Relaxed point defects in CuNbO3 (C2/m)

Each is one defect in a periodic cell, named by the atoms that it adds and removes. Nearby atoms may have rearranged, and its site needn't be the most stable one. Unless it was free, the lattice is the bulk crystal's, which may come from another functional.

Ru in place of one Cu atom (Cu15Nb16O48Ru, charge +2, atomic moments summing to 2.9 μB), loosely relaxed in r2SCAN:
80
Lattice="0.0827 -8.5512 -6.7457 -0.0827 -8.5512 6.7457 -9.4621 0 -6.7852" pbc="T T T"
O -8.19 -8.565 -10.701
Nb -9.302 -10.264 -10.375
O -5.955 -7.27 -9.593
O -5.934 -9.986 -9.425
O -8.527 -9.945 -8.464
Nb -7.029 -8.63 -8.538
O -8.483 -7.156 -8.42
Cu -6.824 -12.803 -8.167
Cu -2.021 -8.503 -8.173
Cu -6.785 -4.464 -8.194
O -6.318 -8.547 -6.869
Cu -4.756 -11.521 -6.775
Cu -9.397 -7.214 -6.796
Cu -9.418 -15.744 -6.722
O -7.919 -12.724 -6.727
O -3.032 -8.428 -6.688
Cu -4.612 -5.721 -6.698
O -7.859 -4.564 -6.749
Cu -7.315 -8.555 -5.355
O -5.736 -14.378 -5.277
Ru -7.1 -15.946 -5.152
O -5.692 -11.481 -5.172
O -0.945 -9.952 -5.191
O -0.885 -7.12 -5.151
O -5.655 -2.947 -5.222
Nb -7.167 -12.85 -5.079
O -5.599 -5.788 -5.131
Nb -7.069 -4.417 -5.118
Nb -2.444 -8.493 -4.973
O -8.23 -2.974 -4.298
O -8.131 -14.452 -4.21
O -3.55 -9.946 -4.174
O -8.296 -11.622 -4.08
O -3.487 -7.147 -4.078
O -8.177 -5.691 -4.102
O -3.489 -12.848 -3.757
O -3.503 -4.263 -3.754
O -8.198 -8.593 -3.733
Nb -9.478 -10.266 -3.49
Nb -4.736 -2.579 -3.471
Nb -4.768 -11.123 -3.371
Nb -9.477 -6.846 -3.409
Nb -0.117 -6.864 -3.272
Nb -4.674 -14.543 -3.207
Nb -4.779 -6.003 -3.236
O -5.952 -12.921 -3.038
O -1.212 -8.526 -3.008
O -5.965 -4.321 -2.989
O -1.142 -11.372 -2.665
O -1.182 -5.507 -2.653
O -1.182 -14.223 -2.609
O -1.256 -2.772 -2.615
O -6.009 -9.991 -2.513
O -5.97 -7.248 -2.494
Nb -2.214 -12.723 -1.871
Nb -2.354 -4.128 -1.76
Nb -7.162 -8.625 -1.671
O -3.763 -14.325 -1.553
O -3.839 -11.474 -1.634
O -8.626 -9.981 -1.6
O -8.581 -7.171 -1.576
O -3.744 -5.673 -1.575
O -3.889 -2.827 -1.611
Cu -2.083 -8.548 -1.407
O -1.737 -12.737 -0.123
Cu -4.787 -11.624 -0.053
Cu 0 -9.868 -0.066
O -1.668 -4.138 -0.077
Cu -0.167 -1.382 -0.075
Cu -4.744 -5.611 -0.025
O -6.627 -8.526 0.136
O -3.06 -8.526 0.085
Cu -2.697 -12.82 1.391
Cu -2.693 -4.256 1.387
O -0.896 -9.938 1.563
O -0.876 -7.138 1.589
Nb -2.449 -8.495 1.793
O -3.558 -9.917 2.59
O -3.546 -7.093 2.565
O -1.268 -8.538 3.735

W in place of one Cu atom (Cu15Nb16O48W, charge +3, atomic moments summing to 1.8 μB), loosely relaxed in r2SCAN:
80
Lattice="0.0827 -8.5512 -6.7457 -0.0827 -8.5512 6.7457 -9.4621 0 -6.7852" pbc="T T T"
O -8.135 -8.575 -10.727
Nb -9.381 -10.264 -10.258
O -6.037 -7.275 -9.849
O -5.873 -9.948 -9.375
Nb -7.003 -8.588 -8.554
O -8.463 -7.104 -8.452
O -8.493 -9.896 -8.421
Cu -6.779 -12.805 -8.167
Cu -6.765 -4.409 -8.223
Cu -2.057 -8.507 -8.15
O -6.311 -8.399 -6.894
Cu -9.411 -9.837 -6.792
Cu -9.405 -7.199 -6.829
O -7.731 -12.7 -6.653
Cu -4.707 -11.509 -6.749
O -3.145 -8.443 -6.703
Cu -4.675 -5.72 -6.745
O -7.733 -4.419 -6.715
Cu -7.321 -8.464 -5.379
O -5.755 -14.42 -5.26
O -5.663 -11.455 -5.156
O -0.949 -9.962 -5.151
O -0.927 -7.115 -5.153
O -5.617 -2.903 -5.19
W -6.96 -16.072 -5.068
O -5.601 -5.758 -5.134
Nb -2.405 -8.504 -5.049
Nb -7.097 -4.331 -5.021
Nb -7.212 -12.756 -4.918
O -8.124 -14.519 -4.313
O -8.257 -2.921 -4.219
O -3.514 -9.922 -4.132
O -3.478 -7.196 -4.062
O -8.209 -5.688 -4.139
O -8.378 -11.559 -4.046
O -3.514 -12.849 -3.81
O -8.177 -8.55 -3.733
O -3.505 -4.281 -3.748
Nb -4.691 -2.553 -3.45
Nb -4.738 -11.1 -3.388
Nb -4.604 -14.543 -3.336
Nb -0.121 -6.812 -3.284
Nb -4.72 -5.97 -3.346
O -5.966 -12.909 -3.081
O -1.149 -8.502 -2.963
O -5.961 -4.289 -3.006
O -1.249 -14.183 -2.686
O -1.164 -11.395 -2.584
O -1.188 -5.483 -2.65
O -1.33 -2.849 -2.621
O -6.015 -9.97 -2.514
O -5.971 -7.16 -2.462
Nb -7.166 -8.539 -1.873
Nb -2.264 -12.775 -1.788
O -3.818 -14.35 -1.601
O -3.839 -11.501 -1.63
O -8.65 -9.947 -1.588
O -8.656 -7.139 -1.625
O -3.741 -5.706 -1.559
Nb -2.411 -4.214 -1.626
O -3.841 -2.825 -1.579
Cu -2.079 -8.542 -1.383
O -1.671 -12.879 -0.085
Cu -0.05 -15.744 0.012
Cu -4.76 -11.614 -0.028
O -3.212 -8.614 0.018
Cu -4.76 -5.623 -0.021
O -1.523 -4.163 -0.037
Cu -0.181 -1.364 -0.049
O -6.736 -8.415 0.111
Cu -2.667 -12.879 1.415
Cu -2.664 -4.247 1.356
O -0.911 -7.154 1.547
O -0.904 -9.945 1.581
Nb -2.401 -8.557 1.643
O -3.515 -7.143 2.528
O -3.529 -9.894 2.598
Nb -0.06 -6.816 3.361
Nb -0.159 -10.247 3.461
O -1.282 -8.528 3.755

W in place of one Cu atom (Cu15Nb16O48W, charge +1, atomic moments summing to 1.8 μB), relaxed in r2SCAN:
80
Lattice="0.0827 -8.5512 -6.7457 -0.0827 -8.5512 6.7457 -9.4621 0 -6.7852" pbc="T T T"
O -8.174 -8.566 -10.709
Nb -9.293 -6.855 -10.359
O -6.088 -9.88 -9.814
O -5.9 -7.205 -9.435
Nb -7.053 -8.535 -8.548
O -8.47 -7.163 -8.452
O -8.523 -9.944 -8.412
Cu -6.789 -12.634 -8.198
Cu -1.988 -8.518 -8.163
Cu -6.823 -4.319 -8.16
O -6.286 -8.715 -6.91
O -7.865 -12.581 -6.751
Cu -9.437 -9.876 -6.794
Cu -9.394 -7.214 -6.833
Cu -4.752 -5.567 -6.773
O -7.962 -4.466 -6.768
Cu -4.639 -11.387 -6.694
O -3.028 -8.567 -6.689
Cu -7.297 -8.626 -5.393
O -5.667 -14.171 -5.226
O -0.918 -7.126 -5.185
O -5.667 -5.592 -5.172
Nb -7.164 -4.097 -5.174
O -5.564 -2.711 -5.208
Nb -7.097 -12.679 -5.105
O -5.628 -11.324 -5.131
O -0.932 -9.967 -5.141
Nb -2.454 -8.546 -4.967
W -7.02 -1.262 -5.035
O -8.211 -14.142 -4.261
O -3.541 -7.101 -4.159
O -8.222 -11.409 -4.128
O -3.518 -9.901 -4.093
O -8.254 -5.455 -4.103
O -8.22 -2.707 -4.095
O -3.506 -12.848 -3.759
O -8.16 -8.523 -3.751
O -3.479 -4.205 -3.757
Nb -4.776 -14.526 -3.463
Nb -9.381 -6.775 -3.478
Nb -4.836 -5.947 -3.405
Nb -4.735 -11.119 -3.261
Nb -0.174 -10.249 -3.29
Nb -4.597 -2.556 -3.205
O -5.973 -12.808 -2.993
O -1.22 -8.533 -2.994
O -5.944 -4.157 -3.029
O -1.231 -14.278 -2.664
O -1.119 -5.732 -2.653
O -1.254 -11.557 -2.62
O -1.222 -2.902 -2.633
O -5.955 -9.947 -2.461
O -5.994 -7.143 -2.5
Nb -2.218 -4.408 -1.852
Nb -7.173 -8.544 -1.758
Nb -2.352 -13.01 -1.747
O -3.897 -14.29 -1.614
O -3.722 -11.449 -1.575
O -8.642 -9.945 -1.615
O -8.621 -7.098 -1.606
O -3.856 -5.595 -1.645
O -3.754 -2.749 -1.517
Cu -2.093 -8.529 -1.397
Cu -0.15 -15.705 -0.078
O -1.636 -13.042 -0.072
Cu -4.813 -5.467 -0.066
O -1.718 -4.37 -0.109
Cu -4.672 -11.501 -0.011
O -3.065 -8.54 0.103
Cu -0.001 -1.363 0.055
O -6.761 -8.853 0.166
Cu -2.661 -12.864 1.395
Cu -2.698 -4.295 1.391
O -0.918 -9.96 1.581
O -0.852 -7.15 1.565
Nb -2.407 -8.52 1.8
O -3.544 -7.128 2.578
O -3.522 -9.899 2.674
Nb -0.067 -10.253 3.382
O -1.243 -8.537 3.733

W in place of one Cu atom (Cu15Nb16O48W, charge +5), loosely relaxed in r2SCAN:
80
Lattice="0.0827 -8.5512 -6.7457 -0.0827 -8.5512 6.7457 -9.4621 0 -6.7852" pbc="T T T"
O -8.155 -8.597 -10.497
Nb -9.367 -10.286 -10.166
Nb -9.409 -6.887 -10.043
O -5.942 -7.166 -9.432
O -5.833 -9.962 -9.292
Nb -6.967 -8.607 -8.51
O -8.439 -7.003 -8.405
O -8.531 -9.881 -8.345
Cu -6.85 -4.306 -8.223
Cu -6.768 -12.892 -8.109
Cu -4.619 -11.439 -6.8
Cu -9.443 -9.708 -6.767
O -6.425 -8.473 -6.789
Cu -9.448 -7.043 -6.836
Cu -4.715 -5.636 -6.753
O -7.972 -13.068 -6.712
O -3.061 -8.671 -6.716
O -7.807 -4.383 -6.695
W -9.349 -14.467 -6.429
O -0.795 -7.151 -5.398
Cu -7.359 -8.353 -5.254
Cu -7.254 -0.111 -5.28
O -5.608 -14.178 -5.186
O -5.572 -11.32 -5.225
O -5.663 -5.745 -5.156
O -5.697 -2.9 -5.167
O -0.861 -9.978 -5.116
Nb -6.943 -12.654 -5.015
Nb -2.393 -8.605 -5.046
Nb -7.129 -4.339 -5.015
O -8.432 -14.351 -4.701
O -8.211 -11.463 -4.195
O -3.444 -7.181 -4.202
O -3.45 -9.949 -4.101
O -8.258 -2.958 -4.082
O -8.257 -5.637 -4.026
O -3.509 -4.321 -3.843
O -3.423 -12.815 -3.718
O -8.265 -8.396 -3.636
Nb -4.732 -14.604 -3.39
Nb -4.705 -6.018 -3.396
Nb -4.746 -2.636 -3.396
Nb -4.657 -11.12 -3.315
O -6.044 -12.814 -3.101
O -1.183 -8.431 -3.074
O -5.932 -4.295 -2.959
O -1.151 -5.569 -2.78
O -1.27 -14.212 -2.655
O -1.187 -2.909 -2.666
O -5.949 -9.951 -2.585
O -6.056 -7.067 -2.536
O -1.221 -11.396 -2.43
Nb -2.334 -12.849 -1.873
Nb -7.023 -8.593 -1.81
Nb -2.323 -4.302 -1.754
O -3.868 -14.202 -1.6
O -3.82 -11.436 -1.552
O -8.649 -9.841 -1.61
O -3.759 -5.723 -1.616
O -3.742 -2.872 -1.64
Cu -2.086 -8.412 -1.476
Cu -2.226 -0.118 -1.506
O -8.895 -6.897 -1.067
O -6.487 -8.573 -0.088
O -1.602 -4.356 -0.093
O -1.359 -13.365 -0.049
Cu -4.765 -11.526 0.024
O -3.07 -8.537 0.016
Cu -4.737 -5.606 -0.03
Cu -0.018 -1.38 0.03
Cu -2.654 -13.01 1.303
Cu -2.627 -4.312 1.396
O -1.012 -7.027 1.498
O -0.889 -9.88 1.598
Nb -2.515 -8.644 1.732
O -3.588 -10.046 2.46
O -3.562 -7.204 2.612
Nb -0.157 -6.848 3.164
Nb -0.059 -10.263 3.409
O -1.314 -8.547 3.71

W in place of one Cu atom (Cu15Nb16O48W, charge +2, atomic moments summing to 2.7 μB), loosely relaxed in r2SCAN:
80
Lattice="0.0827 -8.5512 -6.7457 -0.0827 -8.5512 6.7457 -9.4621 0 -6.7852" pbc="T T T"
O -8.135 -8.57 -10.703
Nb -9.368 -10.26 -10.267
O -6.033 -7.274 -9.83
O -5.871 -9.95 -9.366
Nb -7.003 -8.584 -8.562
O -8.491 -9.901 -8.422
O -8.47 -7.105 -8.442
Cu -6.784 -12.809 -8.17
Cu -6.75 -4.414 -8.218
Cu -2.062 -8.503 -8.145
O -6.315 -8.388 -6.897
Cu -9.407 -9.834 -6.793
Cu -9.41 -7.2 -6.821
O -7.748 -12.716 -6.662
Cu -4.711 -11.508 -6.746
O -3.15 -8.44 -6.698
Cu -4.667 -5.708 -6.739
O -7.743 -4.428 -6.724
Cu -7.328 -8.463 -5.386
O -5.756 -14.416 -5.26
O -5.686 -11.446 -5.166
O -0.933 -9.95 -5.156
O -5.624 -2.885 -5.191
W -6.968 -16.066 -5.077
O -0.927 -7.112 -5.146
O -5.609 -5.752 -5.138
Nb -2.409 -8.505 -5.041
Nb -7.091 -4.34 -5.033
Nb -7.209 -12.756 -4.931
O -8.132 -14.504 -4.297
O -8.246 -2.913 -4.231
O -8.389 -11.571 -4.056
O -3.49 -9.933 -4.139
O -3.482 -7.202 -4.058
O -8.23 -5.657 -4.131
O -3.501 -12.863 -3.808
O -8.194 -8.556 -3.75
O -3.499 -4.268 -3.745
Nb -4.694 -2.555 -3.456
Nb -4.73 -11.108 -3.39
Nb -4.608 -14.546 -3.332
Nb -0.12 -6.814 -3.283
Nb -4.727 -5.977 -3.332
O -5.962 -12.912 -3.083
O -1.154 -8.506 -2.961
O -5.962 -4.28 -3.007
O -1.252 -14.206 -2.673
O -1.147 -11.408 -2.597
O -1.191 -5.488 -2.641
O -1.33 -2.849 -2.621
O -5.997 -9.988 -2.542
O -5.987 -7.136 -2.501
Nb -7.157 -8.557 -1.871
Nb -2.255 -12.777 -1.802
O -3.818 -14.358 -1.597
O -3.837 -11.514 -1.62
O -8.652 -9.969 -1.598
O -8.662 -7.142 -1.616
O -3.736 -5.703 -1.554
Nb -2.412 -4.203 -1.63
O -3.845 -2.818 -1.576
Cu -2.082 -8.545 -1.383
O -1.681 -12.874 -0.089
Cu -0.165 -1.347 -0.051
Cu -0.036 -15.743 0.026
Cu -4.765 -11.602 -0.025
O -3.207 -8.614 0.023
Cu -4.761 -5.615 -0.021
O -1.52 -4.16 -0.039
O -6.731 -8.405 0.12
Cu -2.667 -12.876 1.416
Cu -2.661 -4.253 1.355
O -0.905 -9.945 1.576
O -0.911 -7.152 1.554
Nb -2.396 -8.554 1.653
O -3.521 -7.152 2.531
O -3.53 -9.897 2.598
Nb -0.043 -6.83 3.377
Nb -0.152 -10.245 3.459
O -1.298 -8.536 3.753

W in place of one Cu atom (Cu15Nb16O48W, charge +4, atomic moments summing to 0.9 μB), loosely relaxed in r2SCAN:
80
Lattice="0.0827 -8.5512 -6.7457 -0.0827 -8.5512 6.7457 -9.4621 0 -6.7852" pbc="T T T"
O -8.171 -8.598 -10.505
Nb -9.403 -10.303 -10.152
O -5.95 -7.154 -9.448
O -5.834 -9.943 -9.321
Nb -6.985 -8.592 -8.537
O -8.531 -9.89 -8.352
O -8.459 -7.013 -8.422
Cu -2.151 -8.675 -8.244
Cu -6.84 -4.305 -8.218
Cu -6.754 -12.86 -8.108
Cu -4.609 -11.427 -6.793
Cu -9.449 -9.721 -6.773
O -6.453 -8.466 -6.81
Cu -9.447 -7.06 -6.838
O -7.933 -12.995 -6.694
O -3.103 -8.67 -6.726
Cu -4.722 -5.636 -6.75
O -7.814 -4.379 -6.697
W -9.261 -14.511 -6.473
O -0.882 -7.117 -5.351
Cu -7.381 -8.372 -5.269
Cu -7.283 -0.097 -5.294
O -5.598 -14.163 -5.191
O -5.56 -11.301 -5.213
O -5.676 -5.745 -5.156
O -5.698 -2.903 -5.177
O -0.881 -9.99 -5.125
Nb -2.346 -8.556 -5.092
Nb -6.94 -12.64 -5.016
Nb -7.14 -4.332 -5.015
O -8.409 -14.377 -4.709
O -8.221 -11.469 -4.161
O -3.493 -7.228 -4.169
O -3.422 -9.918 -4.081
O -8.271 -2.95 -4.099
O -8.261 -5.641 -4.032
O -3.507 -4.333 -3.854
O -3.425 -12.811 -3.7
O -8.269 -8.41 -3.641
Nb -4.732 -14.584 -3.392
Nb -4.71 -6.026 -3.401
Nb -4.753 -2.639 -3.398
Nb -4.604 -11.105 -3.33
Nb 0.035 -6.887 -3.296
O -6.038 -12.813 -3.095
O -1.183 -8.447 -3.062
O -5.94 -4.284 -2.968
O -1.15 -5.563 -2.768
O -1.203 -2.896 -2.657
O -1.277 -14.214 -2.648
O -5.929 -9.964 -2.567
O -6.065 -7.07 -2.536
O -1.213 -11.421 -2.439
Nb -2.322 -12.871 -1.758
Nb -7.017 -8.604 -1.813
Nb -2.326 -4.301 -1.758
O -3.87 -14.221 -1.599
O -8.644 -9.856 -1.607
O -3.763 -5.719 -1.618
O -3.753 -2.87 -1.646
O -3.783 -11.441 -1.538
Cu -2.087 -8.429 -1.47
O -8.822 -6.944 -1.121
O -1.337 -13.348 -0.06
O -6.485 -8.573 -0.088
O -1.622 -4.338 -0.087
Cu -4.756 -11.541 0.021
O -3.065 -8.534 0.025
Cu -4.728 -5.59 -0.03
Cu -0.022 -1.376 0.03
Cu -2.639 -13.059 1.295
Cu -2.619 -4.292 1.421
O -1.002 -7.034 1.507
O -0.889 -9.879 1.599
Nb -2.517 -8.638 1.745
O -3.587 -10.05 2.457
O -3.564 -7.198 2.608
Nb -0.162 -6.843 3.185
Nb -0.058 -10.264 3.408
O -1.321 -8.545 3.717

Mo in place of one Cu atom (Cu15MoNb16O48, charge +3, atomic moments summing to 1.8 μB), loosely relaxed in r2SCAN:
80
Lattice="0.0827 -8.5512 -6.7457 -0.0827 -8.5512 6.7457 -9.4621 0 -6.7852" pbc="T T T"
O -8.136 -8.554 -10.693
O -6.02 -7.246 -9.794
O -5.873 -9.924 -9.375
Nb -7.005 -8.555 -8.549
O -8.489 -9.891 -8.409
O -8.485 -7.091 -8.449
Cu -6.761 -12.805 -8.169
Cu -2.05 -8.529 -8.153
Cu -6.762 -4.371 -8.218
O -6.315 -8.367 -6.89
Cu -9.399 -9.832 -6.779
Cu -9.429 -7.192 -6.829
Cu -4.683 -5.717 -6.752
O -7.704 -12.707 -6.653
Cu -4.696 -11.517 -6.746
O -3.164 -8.502 -6.721
O -7.687 -4.359 -6.689
Cu -7.328 -8.446 -5.382
O -5.725 -14.416 -5.244
O -5.658 -11.443 -5.156
O -0.947 -7.128 -5.168
O -5.605 -2.897 -5.181
O -0.925 -9.976 -5.146
Nb -2.39 -8.548 -5.082
O -5.609 -5.754 -5.14
Mo -6.956 -16.085 -5.033
Nb -7.115 -4.309 -4.973
Nb -7.2 -12.758 -4.915
O -8.134 -14.529 -4.359
O -8.227 -5.702 -4.158
O -8.259 -2.905 -4.176
O -8.375 -11.562 -4.052
O -3.499 -9.938 -4.136
O -3.475 -7.235 -4.08
O -3.521 -12.845 -3.819
O -3.498 -4.291 -3.758
O -8.179 -8.539 -3.74
Nb -4.586 -14.539 -3.37
Nb -4.739 -11.099 -3.387
Nb 0.042 -10.284 -3.413
Nb -4.674 -5.969 -3.402
Nb -4.708 -2.547 -3.427
Nb -0.117 -6.824 -3.307
O -5.968 -12.894 -3.076
O -1.15 -8.513 -2.964
O -5.957 -4.279 -3.015
O -1.27 -14.159 -2.702
O -1.19 -5.498 -2.669
O -1.19 -11.417 -2.568
O -1.323 -2.864 -2.612
O -5.995 -9.947 -2.513
O -5.965 -7.116 -2.472
Nb -7.151 -8.492 -1.927
Nb -2.299 -12.806 -1.728
O -3.814 -14.337 -1.601
O -3.829 -11.492 -1.621
O -8.633 -9.943 -1.593
O -8.688 -7.131 -1.64
O -3.744 -5.715 -1.57
Nb -2.405 -4.238 -1.626
O -3.831 -2.839 -1.579
Cu -2.09 -8.55 -1.388
O -1.604 -12.913 -0.063
Cu -0.141 -15.744 -0.044
Cu -4.754 -11.605 -0.023
O -3.219 -8.645 0.017
Cu -4.757 -5.624 -0.027
O -1.516 -4.21 -0.038
Cu -0.143 -1.366 -0.037
O -6.836 -8.309 0.073
Cu -2.653 -12.872 1.405
Cu -2.66 -4.261 1.356
O -0.937 -7.159 1.544
O -0.895 -9.957 1.587
Nb -2.394 -8.595 1.638
O -3.514 -7.174 2.54
O -3.525 -9.913 2.604
Nb -0.094 -6.806 3.359
Nb -0.148 -10.258 3.489
O -1.279 -8.538 3.749

Mo in place of one Cu atom (Cu15MoNb16O48, charge +1, atomic moments summing to 1.8 μB), loosely relaxed in r2SCAN:
80
Lattice="0.0827 -8.5512 -6.7457 -0.0827 -8.5512 6.7457 -9.4621 0 -6.7852" pbc="T T T"
O -8.144 -8.485 -10.626
Nb -9.34 -6.803 -10.276
O -6.021 -9.924 -9.396
O -5.904 -7.16 -9.45
Nb -7.059 -8.471 -8.523
O -8.534 -9.924 -8.427
O -8.56 -7.102 -8.4
Cu -6.766 -12.722 -8.181
Cu -2.046 -8.587 -8.151
Cu -6.809 -4.301 -8.193
O -7.87 -12.658 -6.756
Cu -4.676 -11.423 -6.799
Cu -9.446 -9.851 -6.824
O -6.368 -8.415 -6.842
O -3.123 -8.562 -6.7
Cu -4.708 -5.63 -6.74
O -7.8 -4.407 -6.695
Cu -7.348 -8.484 -5.333
O -5.662 -2.859 -5.323
O -5.632 -14.207 -5.217
O -5.61 -11.346 -5.194
O -0.926 -9.957 -5.171
O -0.953 -7.112 -5.169
O -5.697 -5.711 -5.156
Nb -7.065 -12.77 -5.133
Nb -2.432 -8.518 -5.021
Nb -7.181 -4.393 -4.986
Mo -6.686 -1.121 -4.719
O -8.22 -14.151 -4.256
O -8.035 -2.586 -4.299
O -8.173 -11.441 -4.161
O -3.482 -9.916 -4.115
O -3.568 -7.177 -4.133
O -8.378 -5.524 -4.047
O -3.496 -12.81 -3.775
O -3.503 -4.289 -3.807
O -8.21 -8.536 -3.713
Nb -9.44 -10.251 -3.5
Nb -4.682 -2.554 -3.454
Nb -4.717 -14.51 -3.423
Nb -4.741 -11.097 -3.37
Nb -0.067 -10.225 -3.363
Nb -4.793 -6.011 -3.28
O -5.989 -4.257 -3.06
O -5.956 -12.802 -3.019
O -1.175 -8.572 -3.006
O -1.127 -11.589 -2.706
O -1.189 -5.664 -2.703
O -1.177 -2.849 -2.685
O -1.277 -14.273 -2.56
O -5.968 -9.933 -2.519
O -5.998 -7.185 -2.435
Nb -2.281 -4.246 -1.896
Nb -2.356 -12.852 -1.704
O -3.843 -14.236 -1.594
O -3.714 -11.362 -1.63
O -8.649 -9.972 -1.613
Nb -7.16 -8.63 -1.644
O -3.802 -5.668 -1.618
O -3.811 -2.834 -1.639
O -8.587 -7.152 -1.548
Cu -2.064 -8.514 -1.403
O -1.743 -4.255 -0.154
O -1.569 -12.853 -0.068
Cu -4.72 -11.553 -0.102
Cu -0.172 -1.355 -0.067
Cu -0.136 -15.75 -0.028
O -3.148 -8.484 0.034
Cu -0.01 -7.184 -0.004
Cu -4.755 -5.506 -0.041
O -6.756 -8.916 0.167
Cu -2.693 -12.864 1.342
Cu -2.692 -4.256 1.37
O -0.913 -9.935 1.553
O -0.889 -7.13 1.621
Nb -2.409 -8.506 1.7
O -3.514 -9.897 2.545
O -3.544 -7.149 2.579
Nb -0.09 -6.875 3.481
O -1.28 -8.553 3.756

Mo in place of one Cu atom (Cu15MoNb16O48, charge -1), loosely relaxed in r2SCAN:
80
Lattice="0.0827 -8.5512 -6.7457 -0.0827 -8.5512 6.7457 -9.4621 0 -6.7852" pbc="T T T"
O -8.128 -8.668 -10.697
Nb -9.264 -6.98 -10.321
O -6.16 -7.255 -9.505
O -5.885 -9.944 -9.323
O -8.536 -10.023 -8.408
Nb -7.075 -8.644 -8.419
O -8.558 -7.233 -8.429
Cu -6.838 -12.737 -8.164
Cu -2.021 -8.586 -8.177
Cu -6.802 -4.328 -8.201
O -7.979 -12.637 -6.757
Cu -9.447 -9.925 -6.796
O -6.249 -8.51 -6.799
Cu -4.741 -5.691 -6.794
Cu -4.648 -11.501 -6.728
O -3.023 -8.621 -6.687
O -7.866 -4.328 -6.748
O -5.616 -14.169 -5.421
Cu -7.329 -8.529 -5.349
O -5.649 -11.355 -5.159
O -0.941 -10.043 -5.19
O -0.96 -7.135 -5.192
O -5.65 -5.725 -5.176
O -5.601 -2.886 -5.167
Nb -7.152 -12.771 -5.133
Nb -7.06 -4.253 -5.113
Nb -2.421 -8.572 -4.967
Mo -6.922 -15.697 -4.724
O -8.214 -11.378 -4.161
O -3.57 -7.202 -4.176
O -8.185 -5.614 -4.152
O -8.236 -2.938 -4.222
O -3.543 -9.935 -4.098
O -8.103 -14.033 -3.944
O -3.529 -12.823 -3.795
O -3.475 -4.304 -3.753
O -8.202 -8.508 -3.728
Nb -4.848 -14.517 -3.487
Nb 0.027 -10.321 -3.464
Nb -9.431 -6.828 -3.513
Nb -9.455 -10.221 -3.418
Nb -4.833 -11.055 -3.297
Nb -4.776 -6.012 -3.337
Nb -4.71 -2.589 -3.284
O -1.189 -8.6 -3.067
O -5.985 -12.799 -3.05
O -5.96 -4.286 -2.987
O -1.226 -14.287 -2.682
O -1.2 -11.515 -2.676
O -1.074 -5.638 -2.731
O -1.153 -2.833 -2.576
O -6.006 -7.156 -2.483
O -5.972 -9.844 -2.384
Nb -2.377 -12.937 -1.909
Nb -2.171 -4.382 -1.907
O -3.916 -14.32 -1.658
O -3.698 -5.787 -1.688
O -3.842 -11.459 -1.622
O -8.625 -7.082 -1.609
O -3.794 -2.918 -1.589
O -8.566 -9.892 -1.55
Cu -2.046 -8.575 -1.457
Nb -7.161 -8.454 -1.523
O -1.829 -12.941 -0.169
Cu -4.675 -5.549 -0.173
Cu -0.02 -7.259 -0.055
O -1.708 -4.404 -0.135
Cu -0.039 -15.713 0.011
Cu -4.758 -11.586 -0.015
Cu -0.115 -1.357 -0.035
O -2.974 -8.596 0.072
O -6.68 -8.196 0.265
Cu -2.719 -4.298 1.349
Cu -2.733 -12.896 1.37
O -0.891 -9.952 1.604
O -0.914 -7.146 1.56
Nb -2.47 -8.557 1.823
O -3.624 -7.17 2.527
O -3.551 -9.967 2.621
O -1.282 -8.529 3.723

Mo in place of one Cu atom (Cu15MoNb16O48, charge +5), loosely relaxed in r2SCAN:
80
Lattice="0.0827 -8.5512 -6.7457 -0.0827 -8.5512 6.7457 -9.4621 0 -6.7852" pbc="T T T"
O -8.151 -8.597 -10.496
Nb -9.367 -10.284 -10.166
Nb -9.404 -6.878 -10.051
O -5.933 -7.176 -9.432
O -5.838 -9.967 -9.287
Nb -6.969 -8.607 -8.507
O -8.433 -7.002 -8.408
O -8.531 -9.884 -8.344
Cu -6.842 -4.318 -8.225
Cu -6.775 -12.893 -8.104
Cu -4.623 -11.444 -6.799
Cu -9.447 -9.711 -6.769
O -6.43 -8.467 -6.786
Cu -9.45 -7.04 -6.846
Cu -4.705 -5.645 -6.755
O -7.968 -13.06 -6.707
O -3.046 -8.653 -6.717
O -7.799 -4.388 -6.697
Mo -9.36 -14.457 -6.425
O -0.799 -7.132 -5.372
Cu -7.364 -8.342 -5.252
Cu -7.252 -0.115 -5.281
O -5.607 -14.181 -5.187
O -5.574 -11.331 -5.223
O -5.656 -5.742 -5.157
O -5.693 -2.905 -5.168
O -0.86 -9.971 -5.118
Nb -6.955 -12.667 -5.014
Nb -2.384 -8.591 -5.044
Nb -7.131 -4.34 -5.014
O -8.427 -14.341 -4.686
O -8.21 -11.46 -4.186
O -3.446 -7.178 -4.193
O -3.445 -9.941 -4.104
O -8.261 -2.958 -4.088
O -8.255 -5.643 -4.032
O -3.509 -4.321 -3.839
O -3.418 -12.819 -3.719
O -8.267 -8.39 -3.633
Nb -4.731 -14.607 -3.391
Nb -4.708 -6.019 -3.391
Nb -4.75 -2.638 -3.393
Nb -4.64 -11.131 -3.334
O -6.038 -12.825 -3.1
O -1.177 -8.431 -3.071
O -5.939 -4.296 -2.957
O -1.15 -5.567 -2.773
O -1.262 -14.206 -2.657
O -1.191 -2.901 -2.663
O -5.943 -9.976 -2.586
O -6.058 -7.073 -2.538
O -1.221 -11.397 -2.433
Nb -2.325 -12.848 -1.854
Nb -7.008 -8.616 -1.824
Nb -2.322 -4.302 -1.755
O -3.859 -14.208 -1.603
O -3.817 -11.446 -1.556
O -8.655 -9.832 -1.612
O -3.761 -5.721 -1.613
O -3.746 -2.873 -1.638
Cu -2.085 -8.422 -1.477
Cu -2.217 -0.101 -1.51
O -8.927 -6.877 -1.027
O -6.493 -8.584 -0.096
O -1.601 -4.355 -0.093
O -1.37 -13.35 -0.04
Cu -4.761 -11.532 0.022
O -3.08 -8.547 0.008
Cu -4.739 -5.613 -0.031
Cu -0.02 -1.365 0.03
Cu -2.659 -13.012 1.302
Cu -2.622 -4.313 1.397
O -1.023 -7.021 1.481
O -0.893 -9.88 1.596
Nb -2.523 -8.648 1.725
O -3.594 -10.046 2.46
O -3.559 -7.202 2.601
Nb -0.17 -6.846 3.145
Nb -0.06 -10.261 3.404
O -1.315 -8.539 3.701
